Relaxed crystal structures

Rh7Bi4S4 (C2/m), relaxed in r2SCAN+rVV10:
{"group": "C2/m", "cell": {"a": 11.453, "b": 7.944, "c": 7.88, "beta": 127.39}, "sites": [["Rh", "2a", 0, 0, 0], ["Rh", "4f", 0.25, 0.25, 0.5], ["Rh", "4h", 0, 0.1888, 0.5], ["Rh", "4i", 0.4764, 0, 0.1578], ["Bi", "4i", 0.247, 0, 0.751], ["Bi", "4i", 0.3096, 0, 0.3059], ["S", "8j", 0.0048, 0.2122, 0.211]]}

Ni2BiS (I4/mmm), relaxed in r2SCAN+rVV10:
{"group": "I4/mmm", "cell": {"a": 7.922, "c": 8.5}, "sites": [["Ni", "8f", 0.25, 0.25, 0.25], ["Ni", "8i", 0.2826, 0, 0], ["Bi", "4d", 0, 0.5, 0.25], ["Bi", "4e", 0, 0, 0.2058], ["S", "8h", 0.2811, 0.2811, 0]]}

Ni2BiS (Fmm2), relaxed in r2SCAN+rVV10:
{"group": "Fmm2", "cell": {"a": 8.172, "b": 11.004, "c": 12.259}, "sites": [["Ni", "8b", 0.25, 0.25, 0.979], ["Ni", "8c", 0, 0.1377, 0.1659], ["Ni", "8c", 0, 0.1295, 0.8953], ["Ni", "8d", 0.2437, 0, 0.229], ["Bi", "8b", 0.25, 0.25, 0.2686], ["Bi", "8d", 0.2257, 0, 0.0173], ["S", "4a", 0, 0, 0.2961], ["S", "4a", 0, 0, 0.7603], ["S", "8c", 0, 0.2346, 0.5304]]}
